Relaxed structures from a DFT study of these cases:
- Sn in place of one Ir atom in the top plane of the Ir(111) surface
- Sn in place of one Ir atom 2.2 Å below the Ir(111) surface
- Sn in place of one Ir atom 4.4 Å below the Ir(111) surface

They can include metastable forms, forms that only their symmetry keeps from distorting, and reference structures, such as a clean host or a free molecule. Many lattices were held, and may come from another functional. Learned potentials proposed many of the starting structures, and made any amorphous part.

A slab (53 Ir and 1 Sn atoms), relaxed in rev-vdW-DF2 with the first 18 atoms held:
54
Lattice="8.1915 0 0 -4.0958 7.0941 0 0 0 24.6" pbc="T T F"
Ir 1.365 0.788 5.5
Ir 4.096 0.788 5.5
Ir 6.826 0.788 5.5
Ir 0 3.153 5.5
Ir 2.731 3.153 5.5
Ir 5.461 3.153 5.5
Ir -1.365 5.518 5.5
Ir 1.365 5.518 5.5
Ir 4.096 5.518 5.5
Ir 0 0 7.73
Ir 2.731 0 7.73
Ir 5.461 0 7.73
Ir -1.365 2.365 7.73
Ir 1.365 2.365 7.73
Ir 4.096 2.365 7.73
Ir -2.73 4.729 7.73
Ir 0 4.729 7.73
Ir 2.73 4.729 7.73
Ir 0.003 1.573 9.934
Ir 2.731 1.577 9.943
Ir 5.459 1.573 9.934
Ir 1.37 3.941 9.934
Ir 4.092 3.941 9.934
Ir -2.732 6.31 9.934
Ir 0.002 6.31 9.934
Ir 2.731 6.306 9.937
Ir -1.365 3.941 9.961
Ir 1.361 0.786 12.176
Ir 4.101 0.786 12.176
Ir 6.827 0.793 12.171
Ir 0.001 3.153 12.162
Ir 2.731 3.159 12.176
Ir 5.461 3.153 12.162
Ir -1.365 5.52 12.162
Ir 1.363 5.516 12.171
Ir 4.099 5.516 12.171
Ir 0.009 0.006 14.396
Ir 2.731 0.021 14.395
Ir 5.453 0.006 14.396
Ir -1.365 2.379 14.37
Ir 1.382 2.356 14.395
Ir 4.08 2.356 14.395
Ir -2.719 4.724 14.37
Ir -0.011 4.724 14.37
Ir 2.731 4.72 14.396
Ir -0.052 1.569 16.573
Ir 5.514 1.569 16.573
Ir -1.364 3.942 16.562
Ir 1.347 3.992 16.573
Ir 4.116 3.992 16.573
Ir -2.763 6.265 16.573
Ir 0.034 6.265 16.573
Ir 2.731 6.307 16.601
Sn 2.731 1.578 17.074

A slab (53 Ir and 1 Sn atoms), relaxed in rev-vdW-DF2 with the first 18 atoms held:
54
Lattice="8.1915 0 0 -4.0958 7.0941 0 0 0 24.6" pbc="T T F"
Ir 1.365 0.788 5.5
Ir 4.096 0.788 5.5
Ir 6.826 0.788 5.5
Ir 0 3.153 5.5
Ir 2.731 3.153 5.5
Ir 5.461 3.153 5.5
Ir -1.365 5.518 5.5
Ir 1.365 5.518 5.5
Ir 4.096 5.518 5.5
Ir 0 0 7.73
Ir 2.731 0 7.73
Ir 5.461 0 7.73
Ir -1.365 2.365 7.73
Ir 1.365 2.365 7.73
Ir 4.096 2.365 7.73
Ir -2.73 4.729 7.73
Ir 0 4.729 7.73
Ir 2.73 4.729 7.73
Ir 0.001 1.577 9.929
Ir 2.729 1.577 9.929
Ir 5.461 1.58 9.94
Ir -1.363 3.94 9.94
Ir 1.365 3.94 9.929
Ir 4.093 3.94 9.94
Ir -2.731 6.308 9.94
Ir -0.003 6.304 9.939
Ir 2.734 6.304 9.939
Ir 4.076 0.799 12.144
Ir 6.846 0.799 12.144
Ir 1.365 5.495 12.144
Ir 1.365 0.785 12.179
Ir 5.461 3.146 12.178
Ir -0.002 3.154 12.179
Ir 2.733 3.154 12.179
Ir -1.359 5.521 12.178
Ir 4.09 5.521 12.178
Ir 0.019 0 14.401
Ir 2.711 0 14.401
Ir -1.356 2.381 14.4
Ir 1.365 2.365 14.405
Ir 4.086 2.381 14.401
Ir -2.731 4.729 14.411
Ir -0.01 4.712 14.4
Ir 2.74 4.712 14.4
Sn 5.461 0 14.458
Ir -0.051 1.548 16.587
Ir 2.78 1.548 16.587
Ir -1.322 3.916 16.584
Ir 4.053 3.916 16.584
Ir 1.365 3.999 16.587
Ir -2.731 6.355 16.584
Ir 5.461 1.645 16.658
Ir -0.06 6.271 16.658
Ir 2.79 6.271 16.658

A slab (53 Ir and 1 Sn atoms), relaxed in rev-vdW-DF2 with the first 18 atoms held:
54
Lattice="8.1915 0 0 -4.0958 7.0941 0 0 0 24.6" pbc="T T F"
Ir 1.365 0.788 5.5
Ir 4.096 0.788 5.5
Ir 6.826 0.788 5.5
Ir 0 3.153 5.5
Ir 2.731 3.153 5.5
Ir 5.461 3.153 5.5
Ir -1.365 5.518 5.5
Ir 1.365 5.518 5.5
Ir 4.096 5.518 5.5
Ir 0 0 7.73
Ir 2.731 0 7.73
Ir 5.461 0 7.73
Ir -1.365 2.365 7.73
Ir 1.365 2.365 7.73
Ir 4.096 2.365 7.73
Ir -2.73 4.729 7.73
Ir 0 4.729 7.73
Ir 2.73 4.729 7.73
Ir -0.001 1.576 9.949
Ir 5.462 1.576 9.949
Ir -1.365 3.918 9.91
Ir -2.751 6.317 9.91
Ir 0.02 6.317 9.91
Ir 2.731 6.307 9.949
Ir 2.731 1.573 9.953
Ir 1.363 3.943 9.953
Ir 4.099 3.943 9.953
Ir 1.353 0.815 12.195
Ir 4.108 0.814 12.195
Ir 6.826 0.788 12.199
Ir 0.017 3.129 12.195
Ir 5.445 3.129 12.195
Ir 2.731 3.153 12.185
Sn -1.365 5.518 12.193
Ir 1.394 5.515 12.195
Ir 4.067 5.515 12.195
Ir -1.366 2.369 14.414
Ir 1.371 2.368 14.426
Ir 4.09 2.368 14.426
Ir 2.73 4.723 14.426
Ir -4.092 7.092 14.414
Ir 1.361 7.092 14.414
Ir 2.73 0.016 14.485
Ir 0.014 4.721 14.485
Ir 5.447 4.721 14.485
Ir 0 1.576 16.602
Ir 2.731 1.606 16.641
Ir 5.463 1.575 16.601
Ir -1.364 3.931 16.63
Ir 1.392 3.926 16.642
Ir 4.07 3.926 16.642
Ir -2.738 6.31 16.629
Ir 0.008 6.31 16.63
Ir 2.732 6.306 16.602
